Relaxed point defects in SnO2 (Pa-3)

Each is one defect in a periodic cell, named by the atoms that it adds and removes. Nearby atoms may have rearranged, and its site needn't be the most stable one. Unless it was free, the lattice is the bulk crystal's, which may come from another functional.

One O vacancy (O63Sn32, charge +2), relaxed in r2SCAN:
95
Lattice="10.2011 0 0 0 10.2011 0 0 0 10.2011" pbc="T T T"
Sn 7.663 2.538 0.009
Sn 5.136 5.108 0
Sn 7.665 7.655 0
Sn 5.083 10.191 0.02
O 3.403 4.29 0.772
O 4.297 6.809 0.836
O 9.405 6.828 0.8
O 3.376 9.316 0.83
O 9.484 1.74 0.861
O 8.551 4.227 0.895
O 8.489 9.373 0.854
O 4.013 1.653 0.973
O 0.977 4.007 1.649
O 6.78 1.694 1.7
O 5.944 4.263 1.73
O 1.7 6.777 1.695
O 6.864 6.839 1.732
O 5.896 9.363 1.746
O 0.862 9.481 1.74
Sn 2.566 5.082 2.55
Sn 0.009 7.662 2.539
Sn 5.083 2.547 2.566
Sn 10.025 2.613 2.647
Sn 7.643 5.127 2.553
Sn 5.143 7.594 2.567
Sn 2.647 10.024 2.615
Sn 7.605 10.167 2.581
O 3.282 3.281 3.282
O 9.437 5.866 3.309
O 4.289 0.771 3.401
O 9.316 0.829 3.376
O 8.344 3.384 3.408
O 4.318 5.848 3.355
O 3.407 8.342 3.385
O 8.499 8.459 3.387
O 1.651 0.973 4.012
O 0.895 8.549 4.228
O 6.808 0.837 4.296
O 0.774 3.401 4.288
O 5.85 3.355 4.317
O 1.73 5.943 4.265
O 6.848 5.932 4.293
O 5.942 8.479 4.287
Sn 5.109 0 5.135
Sn 10.191 0.02 5.083
Sn 2.55 2.565 5.082
Sn 7.594 2.567 5.143
Sn 0 5.135 5.108
Sn 5.12 5.118 5.12
Sn 2.553 7.642 5.129
Sn 7.656 7.668 5.119
O 3.356 4.315 5.85
O 4.264 1.73 5.943
O 9.364 1.746 5.895
O 8.48 4.287 5.941
O 4.293 6.848 5.932
O 9.411 6.874 5.89
O 3.31 9.436 5.867
O 8.457 9.403 5.924
O 1.695 1.699 6.778
O 0.838 4.295 6.807
O 5.933 4.291 6.849
O 1.732 6.862 6.839
O 0.802 9.403 6.828
O 6.839 1.73 6.863
O 6.853 6.851 6.852
O 5.892 9.407 6.872
Sn 5.128 2.552 7.643
Sn 10.169 2.579 7.605
Sn 2.568 5.14 7.595
Sn 2.538 0.009 7.664
Sn 7.668 5.117 7.656
Sn 0 7.664 7.655
Sn 5.118 7.654 7.668
Sn 7.655 10.199 7.666
O 3.384 3.404 8.346
O 4.232 0.889 8.546
O 9.375 0.853 8.487
O 8.46 3.385 8.498
O 4.289 5.939 8.479
O 9.405 5.922 8.457
O 3.386 8.497 8.46
O 8.491 8.49 8.491
O 0.83 3.377 9.314
O 6.83 0.8 9.406
O 5.868 3.309 9.436
O 1.747 5.895 9.364
O 6.876 5.889 9.411
O 0.856 8.487 9.373
O 5.925 8.457 9.403
O 1.742 0.862 9.484
Sn 2.611 2.649 10.029
Sn 0.021 5.082 10.192
Sn 2.581 7.604 10.169
Sn 10.187 10.185 10.186

One Sn vacancy (O64Sn31, charge -4), loosely relaxed in r2SCAN:
95
Lattice="10.2011 0 0 0 10.2011 0 0 0 10.2011" pbc="T T T"
Sn 0.001 5.1 -0.001
Sn 5.1 5.102 -0.001
Sn 7.678 7.696 0.005
Sn 2.443 7.723 0.062
O 4.286 1.739 0.795
O 3.377 4.247 0.828
O 8.431 4.32 0.78
O 4.24 6.835 0.82
O 9.39 6.801 0.791
O 3.396 9.408 0.803
O 9.268 1.721 0.947
O 8.482 9.246 0.932
O 6.78 1.757 1.704
O 0.797 4.286 1.738
O 6.814 6.82 1.723
O 0.951 9.27 1.717
O 1.799 1.798 1.797
O 5.886 4.315 1.758
O 1.703 6.782 1.756
O 5.88 9.416 1.767
Sn 7.724 0.063 2.442
Sn 5.089 2.547 2.536
Sn 10.193 2.519 2.501
Sn 2.535 5.091 2.544
Sn 7.661 5.1 2.537
Sn 5.1 7.66 2.54
Sn 10.132 7.76 2.472
Sn 2.504 10.192 2.518
O 4.247 0.828 3.373
O 9.407 0.806 3.395
O 3.399 3.4 3.399
O 8.472 3.381 3.375
O 4.272 5.93 3.374
O 9.381 5.956 3.363
O 3.377 8.472 3.381
O 8.437 8.492 3.417
O 6.837 0.818 4.242
O 0.829 3.374 4.245
O 1.74 0.796 4.284
O 5.931 3.374 4.272
O 1.76 5.883 4.317
O 6.824 5.929 4.267
O 0.781 8.43 4.316
O 5.882 8.44 4.316
Sn 0.001 -0.001 5.1
Sn 5.101 0 5.099
Sn 2.546 2.534 5.088
Sn 7.662 2.54 5.099
Sn 0 5.099 5.1
Sn 5.101 5.1 5.099
Sn 2.536 7.661 5.1
Sn 7.654 7.664 5.11
O 4.316 1.758 5.883
O 9.417 1.768 5.879
O 3.376 4.27 5.931
O 8.44 4.316 5.88
O 4.267 6.823 5.928
O 8.462 9.402 5.912
O 9.37 6.823 5.952
O 3.366 9.38 5.954
O 1.758 1.701 6.776
O 6.82 1.724 6.814
O 0.821 4.239 6.834
O 5.929 4.268 6.824
O 1.724 6.813 6.82
O 6.798 6.796 6.797
O 0.796 9.387 6.799
O 5.953 9.369 6.823
Sn 7.696 0.006 7.679
Sn 0.068 2.436 7.727
Sn 5.1 2.537 7.658
Sn 2.539 5.098 7.661
Sn 7.666 5.107 7.653
Sn 0.005 7.679 7.695
Sn 5.11 7.652 7.664
Sn 2.476 10.132 7.755
O 4.318 0.782 8.431
O 8.493 3.411 8.439
O 4.315 5.881 8.44
O 8.398 8.398 8.399
O 9.255 0.92 8.474
O 3.383 3.376 8.472
O 9.404 5.91 8.459
O 3.417 8.438 8.491
O 0.93 8.48 9.248
O 1.716 0.958 9.26
O 6.805 0.792 9.392
O 0.808 3.398 9.406
O 5.955 3.364 9.38
O 1.77 5.88 9.417
O 6.825 5.952 9.368
O 5.911 8.458 9.404
Sn 7.754 2.478 10.136
Sn 5.101 -0.001 10.199
Sn 2.519 2.505 10.193

One Sn vacancy (O64Sn31, charge -3, atomic moments summing to 0.9 μB), loosely relaxed in r2SCAN:
95
Lattice="10.2011 0 0 0 10.2011 0 0 0 10.2011" pbc="T T T"
Sn 0 5.1 -0.001
Sn 5.1 5.099 -0.001
Sn 7.669 7.692 0.003
Sn 2.469 7.714 0.078
O 4.29 1.741 0.796
O 3.37 4.255 0.822
O 8.443 4.304 0.787
O 4.249 6.835 0.824
O 9.386 6.811 0.792
O 3.389 9.416 0.804
O 9.266 1.729 0.925
O 8.486 9.265 0.926
O 6.791 1.754 1.699
O 0.797 4.28 1.738
O 6.821 6.822 1.727
O 0.948 9.253 1.726
O 1.787 1.784 1.783
O 5.89 4.31 1.753
O 1.703 6.773 1.754
O 5.886 9.41 1.761
Sn 7.707 0.058 2.463
Sn 5.093 2.544 2.537
Sn 10.2 2.52 2.513
Sn 2.539 5.084 2.549
Sn 7.657 5.095 2.54
Sn 5.103 7.658 2.545
Sn 10.143 7.729 2.492
Sn 2.511 10.194 2.526
O 4.254 0.824 3.371
O 9.41 0.803 3.381
O 3.395 3.39 3.393
O 8.473 3.374 3.37
O 4.273 5.926 3.375
O 9.379 5.947 3.363
O 3.374 8.468 3.377
O 8.444 8.492 3.406
O 6.835 0.822 4.246
O 1.74 0.797 4.287
O 0.828 3.371 4.254
O 5.931 3.375 4.27
O 1.757 5.885 4.314
O 6.823 5.928 4.267
O 0.785 8.435 4.317
O 5.887 8.443 4.313
Sn 0 0 5.099
Sn 2.547 2.538 5.091
Sn 7.66 2.544 5.1
Sn 0 5.098 5.1
Sn 5.1 5.1 5.1
Sn 2.54 7.656 5.098
Sn 7.652 7.66 5.106
Sn 5.1 10.199 5.099
O 4.312 1.755 5.885
O 9.413 1.764 5.88
O 3.376 4.27 5.929
O 8.443 4.314 5.883
O 4.267 6.823 5.928
O 9.372 6.826 5.943
O 8.461 9.401 5.908
O 3.365 9.377 5.952
O 1.753 1.702 6.786
O 6.823 1.728 6.818
O 0.822 4.248 6.835
O 5.927 4.27 6.823
O 1.725 6.822 6.825
O 6.803 6.806 6.803
O 0.792 9.391 6.813
O 5.947 9.373 6.826
Sn 7.661 5.113 7.65
Sn 7.69 0.004 7.67
Sn 0.058 2.466 7.708
Sn 5.095 2.54 7.654
Sn 2.544 5.103 7.657
Sn 5.105 7.654 7.66
Sn 10.2 7.677 7.685
Sn 2.492 10.139 7.735
O 4.314 0.786 8.436
O 8.494 3.421 8.442
O 4.311 5.887 8.445
O 8.41 8.411 8.411
O 9.257 0.936 8.466
O 3.375 3.374 8.469
O 9.404 5.915 8.459
O 3.406 8.442 8.498
O 1.712 0.939 9.267
O 0.933 8.471 9.269
O 6.811 0.784 9.392
O 0.813 3.39 9.407
O 5.948 3.363 9.374
O 1.757 5.896 9.41
O 6.829 5.944 9.375
O 5.908 8.457 9.402
Sn 7.727 2.487 10.122
Sn 5.1 0 10.2
Sn 2.531 2.507 10.194

One interstitial O atom (O65Sn32, charge -2), loosely relaxed in r2SCAN:
97
Lattice="10.2011 0 0 0 10.2011 0 0 0 10.2011" pbc="T T T"
Sn 0.026 0.134 0.012
Sn 2.443 2.507 0.039
Sn 2.526 7.74 0.018
Sn 7.554 2.536 0.058
O 0.439 2.203 0.352
O 4.244 1.749 0.73
O 8.515 4.189 0.833
O 9.351 6.727 0.785
O 4.249 6.811 0.815
O 3.36 4.242 0.864
O 8.638 9.14 0.891
O 3.447 9.351 0.913
O 8.786 1.329 1.158
O 6.576 1.759 1.747
O 5.9 4.311 1.69
O 0.838 4.367 1.714
O 6.844 6.832 1.731
O 6.004 9.37 1.678
O 0.86 9.493 1.732
O 1.712 6.951 1.77
O 2.03 1.824 2.079
Sn 0.035 2.51 2.398
Sn 10.106 7.758 2.439
Sn 7.71 0.096 2.464
Sn 4.949 2.606 2.517
Sn 7.638 5.088 2.531
Sn 2.543 5.19 2.523
Sn 5.112 7.681 2.516
Sn 2.571 10.181 2.657
O 8.493 3.366 3.332
O 4.299 5.958 3.339
O 9.354 5.972 3.32
O 4.33 0.806 3.363
O 9.462 0.838 3.437
O 3.394 8.461 3.414
O 8.455 8.534 3.396
O 3.428 3.539 3.512
O 0.788 3.347 4.176
O 0.822 8.463 4.235
O 6.907 0.779 4.285
O 5.93 3.356 4.251
O 1.758 5.89 4.298
O 6.833 5.896 4.286
O 5.915 8.457 4.272
O 1.817 0.749 4.457
Sn 10.161 5.096 4.991
Sn 5.137 0.008 5.085
Sn 7.668 2.534 5.051
Sn 2.47 2.606 5.127
Sn 5.057 5.06 5.064
Sn 2.529 7.627 5.118
Sn 7.644 7.654 5.095
Sn 0.013 10.181 5.111
O 4.253 1.719 5.897
O 9.38 1.722 5.933
O 8.464 4.259 5.907
O 4.287 6.811 5.887
O 9.387 6.83 5.892
O 3.441 9.32 5.945
O 3.392 4.242 6.028
O 8.506 9.363 5.95
O 0.836 4.233 6.597
O 6.837 1.731 6.818
O 5.931 4.273 6.803
O 6.834 6.822 6.835
O 5.967 9.347 6.794
O 0.868 9.358 6.814
O 1.743 1.768 6.896
O 1.732 6.804 6.866
Sn 2.612 0.013 7.603
Sn 7.66 0.004 7.645
Sn 5.081 2.56 7.609
Sn 10.178 2.601 7.611
Sn 7.641 5.081 7.638
Sn 5.073 7.635 7.624
Sn 2.445 5.013 7.742
Sn 0.005 7.659 7.656
O 4.4 0.76 8.382
O 4.262 5.887 8.437
O 9.396 5.896 8.416
O 8.447 8.452 8.444
O 9.41 0.834 8.458
O 8.491 3.365 8.519
O 3.373 8.473 8.477
O 3.452 3.347 8.557
O 1.066 3.764 8.96
O 5.943 3.372 9.339
O 1.918 0.675 9.375
O 6.874 0.758 9.412
O 6.837 5.877 9.387
O 1.742 6.041 9.435
O 5.899 8.44 9.37
O 0.762 8.508 9.414
Sn 5.096 0.013 10.195
Sn 0.012 5.082 10.163
Sn 5.046 5.077 10.157
Sn 7.638 7.623 10.173

One interstitial O atom (O65Sn32, charge -1, atomic moments summing to 0.9 μB), loosely relaxed in r2SCAN:
97
Lattice="10.2011 0 0 0 10.2011 0 0 0 10.2011" pbc="T T T"
Sn 5.11 0.015 0.015
Sn 2.48 2.527 0.02
Sn 7.621 2.541 0.023
Sn 2.546 7.706 0.018
O 0.221 2.428 0.131
O 4.246 1.742 0.785
O 8.497 4.228 0.839
O 3.342 4.264 0.827
O 4.267 6.806 0.822
O 9.372 6.773 0.801
O 8.543 9.227 0.834
O 3.419 9.362 0.885
O 8.973 1.383 1.143
O 6.686 1.743 1.726
O 0.834 4.349 1.736
O 5.895 4.298 1.711
O 6.842 6.831 1.734
O 0.825 9.439 1.727
O 5.972 9.383 1.716
O 1.736 6.91 1.766
O 1.83 1.747 1.882
Sn 7.722 0.068 2.483
Sn 0.004 2.557 2.475
Sn 5.027 2.577 2.538
Sn 7.63 5.096 2.541
Sn 2.565 5.159 2.536
Sn 5.111 7.669 2.529
Sn 10.156 7.698 2.496
Sn 2.552 10.179 2.617
O 8.47 3.37 3.346
O 9.364 5.945 3.339
O 4.299 0.811 3.36
O 3.376 3.433 3.418
O 4.305 5.931 3.361
O 3.389 8.463 3.401
O 8.469 8.507 3.374
O 9.424 0.844 3.458
O 0.797 3.347 4.225
O 6.872 0.792 4.274
O 5.921 3.358 4.272
O 1.752 5.898 4.291
O 6.847 5.9 4.294
O 5.916 8.45 4.281
O 0.829 8.466 4.257
O 1.795 0.776 4.39
Sn 10.178 5.096 5.029
Sn 7.665 2.527 5.072
Sn 2.511 2.586 5.122
Sn 5.094 5.088 5.1
Sn 2.543 7.63 5.115
Sn 7.652 7.657 5.095
Sn 0.019 10.19 5.12
Sn 5.12 10.198 5.081
O 4.267 1.714 5.913
O 9.384 1.722 5.94
O 8.471 4.258 5.911
O 4.292 6.824 5.905
O 9.386 6.826 5.905
O 3.415 9.34 5.938
O 8.496 9.368 5.935
O 3.392 4.26 5.977
O 0.837 4.251 6.665
O 6.85 1.725 6.83
O 5.937 4.271 6.824
O 6.832 6.824 6.832
O 0.858 9.367 6.829
O 5.947 9.361 6.808
O 1.748 1.754 6.884
O 1.741 6.81 6.854
Sn 2.6 0.009 7.627
Sn 5.11 2.541 7.63
Sn 10.189 2.581 7.62
Sn 7.655 5.094 7.635
Sn 5.084 7.646 7.639
Sn 7.655 10.186 7.648
Sn 2.488 5.035 7.717
Sn 0.015 7.646 7.654
O 4.363 0.773 8.43
O 4.272 5.899 8.448
O 9.4 5.895 8.439
O 8.458 8.439 8.442
O 9.399 0.814 8.455
O 3.467 3.353 8.525
O 8.5 3.373 8.5
O 3.372 8.474 8.479
O 1.101 3.728 9.002
O 1.84 0.733 9.399
O 6.879 0.778 9.409
O 5.951 3.354 9.366
O 6.84 5.879 9.386
O 1.737 6.024 9.414
O 0.792 8.489 9.397
O 5.908 8.453 9.38
Sn 0.007 0.044 10.184
Sn 0.012 5.094 10.184
Sn 5.064 5.067 10.163
Sn 7.642 7.618 10.177

One interstitial Sn atom (O64Sn33, charge +4), loosely relaxed in r2SCAN:
97
Lattice="10.2011 0 0 0 10.2011 0 0 0 10.2011" pbc="T T T"
Sn 0.576 2.064 0.034
Sn 5.142 5.179 0.049
Sn 5.168 10.08 0.014
Sn 7.478 2.66 0.126
Sn 0.064 5.293 0.066
Sn 7.545 7.544 0.065
O 3.426 4.241 0.711
O 8.487 4.391 0.803
O 4.292 6.842 0.837
O 9.408 7.045 0.758
O 3.341 9.353 0.773
O 8.187 9.337 0.9
O 4.374 1.499 1.053
O 9.185 1.775 1.087
O 0.815 4.089 1.615
O 1.635 6.68 1.579
O 1.63 1.7 1.719
O 5.992 4.14 1.682
O 0.723 9.337 1.672
O 6.83 1.685 1.838
O 6.767 6.738 1.76
O 5.832 9.337 1.809
Sn 2.536 5.011 2.483
Sn 2.543 10.191 2.485
Sn 7.648 5.056 2.577
Sn 0.04 7.617 2.622
Sn 5.065 7.621 2.596
Sn 5.138 2.463 2.698
Sn 7.56 10.131 2.664
Sn 0.002 2.436 2.854
O 3.344 3.301 3.304
O 4.305 5.844 3.3
O 9.421 5.86 3.277
O 3.296 8.419 3.291
O 8.457 8.408 3.404
O 9.271 0.749 3.494
O 4.191 0.784 3.472
O 8.476 3.369 3.453
O 1.6 0.907 4.176
O 1.731 5.972 4.162
O 6.748 0.813 4.335
O 5.913 3.364 4.349
O 6.903 5.868 4.344
O 5.894 8.442 4.316
O 0.82 8.476 4.307
O 0.845 3.419 4.364
Sn 0.036 5.177 5.033
Sn 2.58 7.66 5.047
Sn 2.584 2.547 5.097
Sn 7.636 2.52 5.099
Sn 5.113 5.138 5.061
Sn 7.629 7.656 5.121
Sn 0.002 10.159 5.147
Sn 5.061 10.159 5.135
O 3.396 4.331 5.805
O 4.262 1.704 5.942
O 9.372 6.82 5.878
O 4.31 6.858 5.886
O 3.301 9.421 5.876
O 9.292 1.621 5.984
O 8.64 4.155 6.045
O 8.466 9.34 6.016
O 0.89 4.46 6.741
O 1.644 1.783 6.786
O 6.872 1.754 6.841
O 5.978 4.378 6.811
O 1.79 6.924 6.774
O 6.908 6.912 6.907
O 0.784 9.444 6.886
O 5.89 9.446 6.89
Sn 10.063 2.836 7.373
Sn 5.188 2.641 7.478
Sn 2.619 5.207 7.549
Sn 2.55 0.07 7.613
Sn 0.036 7.63 7.553
Sn 5.112 7.673 7.609
Sn 7.647 0.047 7.68
Sn 7.696 5.139 7.65
O 3.389 3.429 8.163
O 8.33 3.34 8.518
O 4.298 5.994 8.489
O 9.382 5.995 8.481
O 3.474 8.603 8.454
O 4.339 0.993 8.563
O 8.618 8.607 8.637
O 9.616 0.931 8.795
O 0.721 3.611 9.112
O 1.007 8.438 9.225
O 1.779 5.936 9.299
O 6.878 0.836 9.425
O 2.037 1.032 9.423
O 5.655 3.288 9.438
O 6.846 5.849 9.389
O 5.959 8.414 9.365
Sn 3.453 2.5 9.882
Sn 2.647 7.612 10.123
Sn 9.861 9.539 10.118

One interstitial Sn atom (O64Sn33, charge +2), loosely relaxed in r2SCAN:
97
Lattice="10.2011 0 0 0 10.2011 0 0 0 10.2011" pbc="T T T"
Sn 7.639 2.546 0.004
Sn 0.005 5.232 0.004
Sn 2.535 7.646 0.001
Sn 7.634 7.646 0.002
Sn 5.072 10.066 0.002
Sn 1.319 2.3 0.192
Sn 5.291 5.399 0.187
O 9.567 1.718 0.749
O 8.508 4.266 0.81
O 3.597 4.526 0.837
O 4.299 7.058 0.819
O 3.284 9.441 0.841
O 8.345 9.377 0.836
O 9.3 6.842 0.868
O 4.594 1.548 1.064
O 0.882 4.07 1.581
O 6.695 6.71 1.635
O 1.659 6.678 1.657
O 0.754 9.283 1.668
O 7.073 1.73 1.799
O 6.011 4.163 1.775
O 5.907 9.338 1.762
O 1.618 1.625 2.06
Sn 7.675 5.086 2.533
Sn 2.559 5.013 2.559
Sn 0.025 7.612 2.576
Sn 5.069 7.677 2.607
Sn 2.466 10.11 2.628
Sn 7.612 10.123 2.608
Sn 5.269 2.409 2.743
Sn 10.091 2.455 2.743
O 3.423 3.298 3.328
O 9.433 5.841 3.309
O 4.306 5.903 3.312
O 8.412 8.357 3.332
O 4.207 0.739 3.448
O 9.33 0.7 3.41
O 8.452 3.382 3.428
O 3.303 8.4 3.369
O 6.71 0.877 4.225
O 1.73 5.945 4.228
O 0.848 3.403 4.256
O 6.874 5.9 4.287
O 0.788 8.447 4.302
O 5.899 8.467 4.321
O 1.711 0.756 4.419
O 5.914 3.369 4.394
Sn 5.088 5.144 5.047
Sn 2.536 2.546 5.105
Sn 7.636 2.546 5.099
Sn 0.029 5.122 5.07
Sn 2.536 7.648 5.101
Sn 7.635 7.646 5.101
Sn 5.044 10.171 5.134
Sn 10.183 10.148 5.156
O 9.36 1.724 5.804
O 3.355 4.343 5.777
O 4.229 1.694 5.944
O 4.279 6.845 5.903
O 9.369 6.823 5.881
O 8.397 9.39 5.917
O 8.565 4.21 5.982
O 3.336 9.356 5.967
O 6.821 1.706 6.77
O 0.868 4.346 6.752
O 5.944 4.387 6.79
O 1.758 6.886 6.826
O 1.647 1.79 6.876
O 6.857 6.933 6.869
O 0.763 9.387 6.891
O 5.838 9.448 6.894
Sn 5.186 2.633 7.466
Sn 9.999 2.683 7.457
Sn 2.51 0.077 7.644
Sn 2.605 5.182 7.572
Sn 7.661 5.171 7.596
Sn 10.198 7.615 7.593
Sn 5.046 7.679 7.63
Sn 7.596 0.004 7.671
O 3.453 3.463 8.135
O 9.262 0.925 8.424
O 8.188 3.356 8.401
O 9.365 5.954 8.442
O 4.317 6.004 8.533
O 3.399 8.603 8.535
O 4.189 1.015 8.62
O 8.572 8.58 8.568
O 0.463 3.545 9.138
O 5.968 8.452 9.337
O 1.473 0.558 9.37
O 6.764 0.829 9.392
O 1.79 5.849 9.359
O 6.923 5.916 9.365
O 0.767 8.227 9.385
O 5.7 3.372 9.454
Sn 3.74 2.791 10.005
Sn 9.978 9.89 10.019

One interstitial Sn atom (O64Sn33, charge +3, atomic moments summing to 0.9 μB), loosely relaxed in r2SCAN:
97
Lattice="10.2011 0 0 0 10.2011 0 0 0 10.2011" pbc="T T T"
Sn 7.637 2.547 0.003
Sn 0.004 5.258 0.009
Sn 2.534 7.647 0
Sn 7.634 7.646 0.001
Sn 1.241 2.33 0.221
Sn 5.28 5.386 0.18
O 9.552 1.723 0.775
O 8.512 4.272 0.806
O 3.557 4.466 0.802
O 4.275 7.016 0.835
O 3.292 9.413 0.841
O 8.347 9.384 0.833
O 9.303 6.864 0.863
O 4.519 1.515 1.093
O 0.889 4.052 1.557
O 6.688 6.7 1.63
O 1.637 6.664 1.651
O 0.763 9.295 1.673
O 7.03 1.721 1.783
O 6 4.154 1.76
O 5.898 9.328 1.76
O 1.679 1.658 2.028
Sn 7.674 5.08 2.531
Sn 2.56 5.012 2.56
Sn 0.016 7.621 2.579
Sn 5.07 7.666 2.611
Sn 2.484 10.109 2.617
Sn 7.604 10.12 2.6
Sn 5.26 2.401 2.756
Sn 10.107 2.433 2.773
O 3.429 3.311 3.347
O 9.439 5.836 3.298
O 4.311 5.889 3.306
O 8.407 8.358 3.332
O 9.327 0.688 3.402
O 8.45 3.366 3.42
O 3.304 8.392 3.367
O 4.204 0.738 3.467
O 6.705 0.881 4.219
O 0.862 3.42 4.242
O 1.744 5.937 4.238
O 6.876 5.898 4.284
O 0.789 8.449 4.304
O 5.901 8.464 4.32
O 1.679 0.782 4.372
O 5.91 3.368 4.403
Sn 5.092 5.147 5.047
Sn 2.536 2.546 5.104
Sn 7.635 2.547 5.1
Sn 0.024 5.134 5.063
Sn 2.536 7.647 5.102
Sn 7.635 7.646 5.101
Sn 5.05 10.16 5.141
Sn 10.178 10.145 5.156
O 9.362 1.725 5.794
O 3.386 4.315 5.826
O 4.28 6.844 5.9
O 9.368 6.826 5.882
O 8.395 9.392 5.92
O 4.215 1.676 5.958
O 8.569 4.208 5.986
O 3.324 9.361 5.958
O 0.869 4.346 6.733
O 6.823 1.721 6.78
O 5.946 4.399 6.798
O 1.759 6.893 6.83
O 1.641 1.777 6.856
O 6.862 6.932 6.869
O 0.759 9.401 6.897
O 5.831 9.454 6.906
Sn 5.171 2.654 7.437
Sn 10.006 2.69 7.445
Sn 2.51 0.077 7.642
Sn 2.586 5.182 7.585
Sn 7.667 5.173 7.604
Sn 10.199 7.626 7.59
Sn 5.053 7.669 7.625
Sn 7.597 0.01 7.672
O 3.391 3.43 8.169
O 9.273 0.934 8.439
O 8.234 3.367 8.419
O 9.374 5.962 8.443
O 4.308 5.992 8.528
O 3.423 8.619 8.541
O 4.181 1.035 8.644
O 8.579 8.59 8.572
O 0.542 3.576 9.11
O 5.963 8.429 9.342
O 1.512 0.622 9.402
O 6.759 0.823 9.396
O 5.715 3.365 9.429
O 1.78 5.878 9.358
O 6.921 5.91 9.368
O 0.791 8.273 9.368
Sn 3.821 2.759 9.979
Sn 9.99 9.904 10.023
Sn 5.07 10.04 10.198

O in place of one Sn atom (O65Sn31, charge +2, atomic moments summing to 3.4 μB), loosely relaxed in r2SCAN:
96
Lattice="10.2011 0 0 0 10.2011 0 0 0 10.2011" pbc="T T T"
Sn 2.54 2.536 0.005
O 9.541 0.304 0.363
O 9.297 1.635 0.742
O 9.427 6.908 0.729
O 4.265 1.709 0.823
O 8.501 4.209 0.834
O 3.351 4.274 0.812
O 4.313 6.841 0.815
O 3.307 9.425 0.755
O 8.532 9.684 0.847
O 1.718 1.719 1.727
O 6.816 1.731 1.745
O 0.804 4.252 1.735
O 5.92 4.265 1.687
O 1.731 6.789 1.705
O 6.891 6.81 1.695
O 5.986 9.338 1.676
O 0.819 9.34 2.072
Sn 2.603 0.021 2.55
Sn 5.086 2.556 2.546
Sn 0.051 2.526 2.624
Sn 7.628 5.042 2.561
Sn 2.545 5.078 2.552
Sn 5.15 7.618 2.555
Sn 10.196 7.552 2.56
Sn 7.574 0.022 2.682
O 9.366 5.871 3.347
O 3.407 8.456 3.342
O 8.462 8.451 3.307
O 4.328 0.798 3.355
O 9.362 0.824 3.37
O 3.353 3.346 3.365
O 8.478 3.333 3.369
O 4.283 5.898 3.352
O 1.7 5.949 4.246
O 6.811 5.947 4.249
O 5.968 8.516 4.246
O 1.728 0.842 4.279
O 6.812 0.853 4.349
O 0.833 3.391 4.311
O 5.928 3.399 4.251
O 0.816 8.491 4.268
Sn 0.001 0.026 5.113
Sn 2.546 2.556 5.121
Sn 7.626 2.584 5.126
Sn 0.005 5.111 5.114
Sn 5.095 5.102 5.092
Sn 2.574 7.633 5.074
Sn 7.661 7.651 5.089
Sn 5.096 10.198 5.116
O 4.268 1.728 5.908
O 9.384 1.77 5.874
O 3.352 4.298 5.9
O 8.462 4.308 5.904
O 4.306 6.847 5.887
O 9.405 6.858 5.889
O 3.365 9.375 5.883
O 8.477 9.382 5.894
O 1.719 1.719 6.848
O 6.82 1.749 6.849
O 5.905 4.277 6.813
O 1.729 6.825 6.812
O 6.839 6.833 6.823
O 0.833 9.354 6.832
O 5.92 9.382 6.832
O 0.795 4.289 6.853
Sn 7.674 0.008 7.64
Sn 5.066 2.551 7.625
Sn 10.17 2.565 7.637
Sn 2.544 5.096 7.634
Sn 7.633 5.094 7.625
Sn 5.095 7.649 7.63
Sn 2.576 10.192 7.595
Sn 10.192 7.655 7.651
O 9.424 0.815 8.31
O 3.34 8.455 8.449
O 4.294 0.8 8.458
O 3.335 3.356 8.459
O 8.435 3.381 8.478
O 4.259 5.929 8.462
O 9.36 5.92 8.471
O 8.448 8.459 8.47
O 1.788 0.685 9.398
O 6.857 0.795 9.394
O 0.79 3.283 9.405
O 5.835 3.351 9.368
O 6.817 5.849 9.368
O 1.719 5.877 9.377
O 5.912 8.445 9.374
O 0.774 8.37 9.512
Sn 7.632 7.563 10.111
Sn 7.529 2.586 10.173
Sn 5.061 5.092 10.181
Sn 10.199 5.051 10.182
Sn 2.592 7.608 10.196
Sn 5.108 10.193 10.189
